Relaxed surfaces of OsZr2Pd2Tl2 (I4/mmm)

Miller indices refer to the conventional cell with roughly a = 3.3 Å, c = 25.5 Å. A slab's termination, or an adsorbate's site, needn't be the most stable one. Unless it was free, the lattice is the bulk crystal's, which may come from another functional.

A (001) slab (1 Os, 2 Pd, 2 Tl and 2 Zr atoms), relaxed in r2SCAN:
7
Lattice="3.3233 0 0 0 3.3233 0 0 0 25.1732" pbc="T T F"
Tl 0 0 7.387
Pd 1.662 1.662 9.406
Zr 0 0 10.955
Os 1.662 1.662 12.587
Zr 0 0 14.218
Pd 1.662 1.662 15.767
Tl 0 0 17.786
